Relaxed structures: β-Al0.75In0.25GaO3/β-Al1.5In0.25Ga0.25O3 on β-Al1.25In0.5Ga0.25O3(−201)

Each layer is strained to the substrate's lattice, and an alloy is one ordered cell. In a superlattice, the layers' middles were held while the interfaces relaxed.

Bulk beta-Al1.5In0.25Ga0.25O3, strained in its (-201) plane (Al1.5In0.25Ga0.25O3), relaxed in r2SCAN:
{"group": "Pm", "cell": {"a": 5.712, "b": 3.052, "c": 12.089, "beta": 101.34}, "sites": [["Al", "1a", 0.1967, 0, 0.9092], ["Al", "1a", 0.332, 0, 0.6681], ["Al", "1a", 0.7804, 0, 0.0772], ["Al", "1b", 0.2909, 0.5, 0.1451], ["Al", "1b", 0.6849, 0.5, 0.8429], ["Al", "1b", 0.8191, 0.5, 0.604], ["Ga", "1b", 0.2112, 0.5, 0.4231], ["In", "1a", 0.6731, 0, 0.3413], ["O", "1a", 0.0877, 0, 0.1437], ["O", "1a", 0.2855, 0, 0.5083], ["O", "1a", 0.4323, 0, 0.8282], ["O", "1a", 0.5413, 0, 0.1549], ["O", "1a", 0.7735, 0, 0.5265], ["O", "1a", 0.8896, 0, 0.8419], ["O", "1b", 0.1281, 0.5, 0.6659], ["O", "1b", 0.2427, 0.5, 0.9863], ["O", "1b", 0.4001, 0.5, 0.3135], ["O", "1b", 0.5811, 0.5, 0.6826], ["O", "1b", 0.7346, 0.5, 0.9995], ["O", "1b", 0.9151, 0.5, 0.3379]]}

A superlattice of the two layers (27 Al, 15 Ga, 6 In and 72 O atoms), relaxed in r2SCAN:
120
Lattice="14.911 0 0 0 3.052 0 5.9572 0 27.5523" pbc="T T T"
O 10.884 1.526 0.935
O 3.136 0 1.026
O 13.183 0 0.952
O 5.885 1.526 1.136
O 8.499 0 1.233
O 0.8 1.526 1.227
Ga 7.589 1.526 1.739
Ga 14.845 0 1.781
Ga 11.152 1.526 2.789
Ga 3.376 0 2.885
O 10.29 0 3.355
O 2.518 1.526 3.466
O 7.416 1.526 3.595
O 5.03 0 3.712
O 15.058 0 3.653
O 12.757 1.526 3.688
In 8.568 0 4.627
Al 13.413 0 4.633
Al 1.105 1.526 4.636
Al 5.705 1.526 4.628
O 1.756 0 5.618
O 14.368 1.526 5.597
O 6.631 0 5.671
O 9.356 1.526 5.79
O 11.974 0 5.857
O 4.29 1.526 5.851
Ga 3.428 0 6.418
Ga 11.065 1.526 6.375
Ga 14.643 1.526 7.447
Ga 6.871 0 7.533
O 13.776 0 8
O 6.007 1.526 8.106
O 10.907 1.526 8.235
O 3.64 0 8.293
O 16.247 1.526 8.338
O 8.522 0 8.359
In 12.055 0 9.264
Al 16.906 0 9.278
Al 4.597 1.526 9.282
Al 9.197 1.526 9.273
O 2.948 1.526 10.243
O 5.247 0 10.27
O 10.121 0 10.306
O 12.836 1.526 10.433
O 15.461 0 10.506
O 7.777 1.526 10.494
Ga 14.545 1.526 11.011
Ga 6.923 0 11.073
Ga 3.241 1.526 12.094
Ga 10.354 0 12.165
O 17.28 0 12.649
O 9.492 1.526 12.722
O 14.368 1.526 12.872
O 7.144 0 12.95
O 11.991 0 13.021
O 4.845 1.526 12.997
Al 5.52 0 13.93
In 15.518 0 13.883
Al 8.121 1.526 13.944
Al 12.658 1.526 13.937
O 8.821 0 14.886
O 6.481 1.526 14.928
O 13.59 0 14.983
O 16.319 1.526 15.027
O 4.057 0 15.13
O 11.205 1.526 15.14
Al 10.431 0 15.643
Ga 18.03 1.526 15.58
Al 6.683 1.526 16.718
Al 13.796 0 16.777
O 5.902 0 17.206
O 13.013 1.526 17.268
O 17.827 1.526 17.436
O 10.6 0 17.45
O 15.389 0 17.569
O 8.248 1.526 17.553
In 4.082 0 18.428
Al 8.974 0 18.454
Al 11.591 1.526 18.467
Al 16.104 1.526 18.476
O 12.292 0 19.406
O 17.049 0 19.522
O 9.952 1.526 19.451
O 4.893 1.526 19.557
O 7.537 0 19.692
O 14.668 1.526 19.697
Ga 6.599 1.526 20.129
Al 13.894 0 20.189
Al 10.15 1.526 21.246
Al 17.257 0 21.314
O 9.373 0 21.743
O 16.478 1.526 21.811
O 14.063 0 21.994
O 6.38 1.526 21.981
O 18.853 0 22.105
O 11.714 1.526 22.087
In 7.55 0 22.975
Al 12.438 0 22.993
Al 15.054 1.526 23.006
Al 19.568 1.526 23.015
O 15.757 0 23.939
O 13.416 1.526 23.99
O 5.604 0 24.071
O 8.368 1.526 24.1
O 11.005 0 24.226
O 18.136 1.526 24.237
Al 17.357 0 24.719
Ga 10.074 1.526 24.676
Al 13.6 1.526 25.784
Al 5.821 0 25.865
O 12.826 0 26.28
O 19.95 1.526 26.376
O 17.518 0 26.522
O 9.877 1.526 26.528
O 7.43 0 26.63
O 15.164 1.526 26.611
In 11.046 0 27.538
Al 15.87 0 27.525
Al 8.153 1.526 27.537
Al 18.489 1.526 27.526
